Relaxed structures from a DFT study of the reaction O-H* + AlMe2(OiPr) → O-AlMe(OiPr)* + CH4 (first ligand exchange) on α-cristobalite SiO2(101) with 4.9 single silanols per nm²

They can include metastable forms and reference structures, such as a clean host or a free molecule. Learned potentials proposed many of the starting structures, and made any amorphous part.

A slab (AlC4H25O65Si32), relaxed in r2SCAN+rVV10 with the first 40 atoms held:
127
Lattice="12.8567 0 0 -2.0524 12.6918 0 0 0 27.5" pbc="T T F"
H 7.08 2.814 6
H 3.353 5.987 6
H -0.375 9.16 6
H 8.755 12.333 6
H 1.73 0.184 6.474
H 10.859 3.357 6.474
H 7.132 6.53 6.474
H 3.405 9.703 6.474
O 5.86 1.102 7.332
O 2.133 4.275 7.332
O 11.262 7.448 7.332
O 7.535 10.621 7.332
Si 6.589 2.542 7.355
Si 2.862 5.715 7.355
Si -0.866 8.888 7.355
Si 8.264 12.061 7.355
Si 2.254 0.294 7.843
O 9.266 0.518 7.774
Si 11.383 3.467 7.843
O 5.539 3.691 7.774
Si 7.656 6.64 7.843
O 1.812 6.864 7.774
Si 3.929 9.813 7.843
O 10.942 10.037 7.774
O 0 2.816 7.898
O 9.129 5.989 7.898
O 5.402 9.162 7.898
O 1.675 12.335 7.898
Si 5.232 0.017 8.345
O 2.383 1.84 8.29
Si 1.505 3.19 8.345
O 11.512 5.013 8.29
Si 10.634 6.363 8.345
O 7.785 8.186 8.29
Si 6.907 9.536 8.345
O 4.058 11.358 8.29
O 7.806 2.577 8.414
O 4.078 5.75 8.414
O 0.351 8.923 8.414
O 9.48 12.096 8.414
Si 9.107 1.719 8.854
O 10.406 2.676 8.866
Si 5.378 4.894 8.855
O 6.68 5.85 8.862
Si 1.65 8.063 8.85
O 2.952 9.021 8.862
Si 10.782 11.237 8.854
O -0.777 12.197 8.862
O 5.219 0.678 9.816
O 1.514 3.836 9.821
O 10.639 6.999 9.828
O 6.934 10.191 9.818
O 1.462 7.464 10.337
O 10.61 10.648 10.349
O 8.929 1.14 10.359
O 5.199 4.339 10.361
O 5.453 8.538 11.216
Si 6.253 9.941 11.249
Si 4.52 0.476 11.255
O 0.024 2.222 11.259
Si 0.831 3.628 11.263
O 9.168 5.374 11.279
Si 9.965 6.785 11.273
O 1.682 11.758 11.256
O 3.554 1.712 11.609
O -0.175 4.857 11.571
O 8.959 8.009 11.594
O 5.223 11.15 11.577
Si 9.398 1.369 11.895
Si 5.646 4.568 11.903
Si 1.925 7.729 11.867
Si 11.082 10.889 11.884
O 3.394 7.117 12.144
O 10.861 0.773 12.192
O 7.11 3.949 12.184
O 2.057 9.302 12.167
O -0.317 10.279 12.18
O -1.67 12.466 12.203
O 5.732 0.489 12.345
O 9.476 2.934 12.26
O 5.78 6.139 12.269
Si 12.421 1.149 12.392
O 1.976 3.66 12.398
Si 8.66 4.32 12.408
O 11.122 6.815 12.404
Si 4.936 7.509 12.368
O 7.395 9.98 12.392
Si 1.238 10.682 12.408
Si -0.398 5.964 12.735
Si 8.734 9.134 12.742
Si 4.986 12.317 12.655
O 8.331 0.562 12.834
Si 3.304 2.811 12.789
O 4.573 3.822 12.846
O 0.866 6.969 12.827
O 9.998 10.134 12.827
O 5.169 8.242 13.813
O 1.603 11.281 13.831
O -0.161 1.781 13.864
O 8.911 4.963 13.882
O 4.566 11.539 14.093
H 0.76 1.755 14.168
O 2.963 2.131 14.202
H 9.825 4.933 14.196
O -0.739 5.237 14.153
H 6.062 8.153 14.176
O 8.374 8.43 14.166
H 4.966 10.663 14.23
H -0.252 4.438 14.38
H 8.852 7.632 14.411
H 3.646 1.549 14.661
H 7.054 1.924 14.865
Al 2.811 11.64 15.013
H 5.762 3.111 15.092
O 4.753 0.647 15.358
C 6.401 2.389 15.606
H 3.37 9.361 16.019
C 5.55 1.351 16.318
H 7.027 2.93 16.318
C 3.121 10.347 16.426
H 6.214 0.629 16.818
H 3.962 2.687 16.88
H 2.228 10.21 17.042
H 3.933 10.628 17.104
C 4.636 1.973 17.357
H 4.036 1.206 17.847
H 5.215 2.5 18.118

A slab (AlC4H25O65Si32), relaxed in r2SCAN+rVV10 with the first 40 atoms held:
127
Lattice="12.8567 0 0 -2.0524 12.6918 0 0 0 27.5" pbc="T T F"
H 7.08 2.814 6
H 3.353 5.987 6
H -0.375 9.16 6
H 8.755 12.333 6
H 1.73 0.184 6.474
H 10.859 3.357 6.474
H 7.132 6.53 6.474
H 3.405 9.703 6.474
O 5.86 1.102 7.332
O 2.133 4.275 7.332
O 11.262 7.448 7.332
O 7.535 10.621 7.332
Si 6.589 2.542 7.355
Si 2.862 5.715 7.355
Si -0.866 8.888 7.355
Si 8.264 12.061 7.355
Si 2.254 0.295 7.843
O 9.267 0.518 7.773
Si 11.383 3.467 7.843
O 5.539 3.691 7.773
Si 7.656 6.64 7.843
O 1.812 6.864 7.773
Si 3.929 9.813 7.843
O 10.941 10.037 7.773
O 0 2.816 7.898
O 9.129 5.989 7.898
O 5.402 9.162 7.898
O 1.675 12.335 7.898
Si 5.232 0.017 8.345
O 2.383 1.84 8.29
Si 1.505 3.19 8.345
O 11.512 5.013 8.29
Si 10.634 6.363 8.345
O 7.785 8.186 8.29
Si 6.907 9.536 8.345
O 4.058 11.358 8.29
O 7.806 2.577 8.414
O 4.078 5.75 8.414
O 0.351 8.923 8.414
O 9.481 12.096 8.414
Si 9.106 1.719 8.854
O 10.406 2.675 8.866
Si 5.378 4.894 8.854
O 6.681 5.849 8.862
Si 1.65 8.063 8.851
O 2.952 9.02 8.862
Si 10.782 11.237 8.855
O -0.777 12.197 8.862
O 5.217 0.675 9.817
O 1.517 3.832 9.822
O 10.643 6.999 9.827
O 6.938 10.19 9.818
O 1.46 7.462 10.336
O 8.923 1.146 10.361
O 5.198 4.343 10.362
O 10.608 10.653 10.352
O 5.455 8.529 11.207
Si 6.255 9.933 11.247
Si 4.52 0.467 11.257
O 0.033 2.204 11.252
Si 0.834 3.614 11.263
O 9.179 5.358 11.268
Si 9.969 6.773 11.271
O 1.683 11.749 11.257
O 3.556 1.702 11.616
O -0.178 4.837 11.572
O 8.956 7.99 11.594
O 5.224 11.139 11.574
Si 9.392 1.365 11.898
Si 5.645 4.569 11.904
Si 1.921 7.721 11.868
Si 11.076 10.882 11.891
O 3.394 7.113 12.141
O 10.857 0.77 12.183
O 7.11 3.951 12.179
O 2.049 9.292 12.175
O -0.321 10.274 12.181
O -1.679 12.456 12.229
O 5.735 0.478 12.344
O 9.469 2.926 12.281
O 5.779 6.138 12.278
Si 12.416 1.144 12.391
O 1.976 3.646 12.401
Si 8.659 4.318 12.406
O 11.125 6.803 12.402
Si 4.934 7.508 12.364
O 7.396 9.967 12.391
Si 1.235 10.675 12.41
Si -0.398 5.946 12.735
Si 8.731 9.114 12.741
Si 4.986 12.303 12.655
O 8.33 0.55 12.836
Si 3.307 2.804 12.794
O 4.573 3.819 12.844
O 0.866 6.951 12.825
O 9.995 10.115 12.828
O 5.165 8.256 13.803
O 1.598 11.277 13.833
O -0.179 1.799 13.857
O 8.906 4.985 13.872
O 4.565 11.513 14.087
H 0.735 1.757 14.179
O 2.976 2.129 14.212
H 9.818 4.949 14.193
O -0.737 5.213 14.15
H 6.057 8.169 14.169
O 8.37 8.402 14.162
H 4.947 10.626 14.202
H -0.296 4.378 14.339
H 8.793 7.562 14.364
H 3.662 1.55 14.667
H 6.945 2.064 14.751
Al 2.812 11.628 15.011
H 5.646 3.178 15.193
O 4.779 0.638 15.349
C 6.354 2.446 15.586
H 3.316 9.34 16.03
C 5.612 1.324 16.291
H 7.029 2.956 16.276
C 3.113 10.339 16.43
H 6.348 0.61 16.692
H 4.002 2.527 17.052
H 2.234 10.241 17.073
H 3.953 10.6 17.082
C 4.753 1.832 17.434
H 4.239 1.005 17.925
H 5.36 2.353 18.177
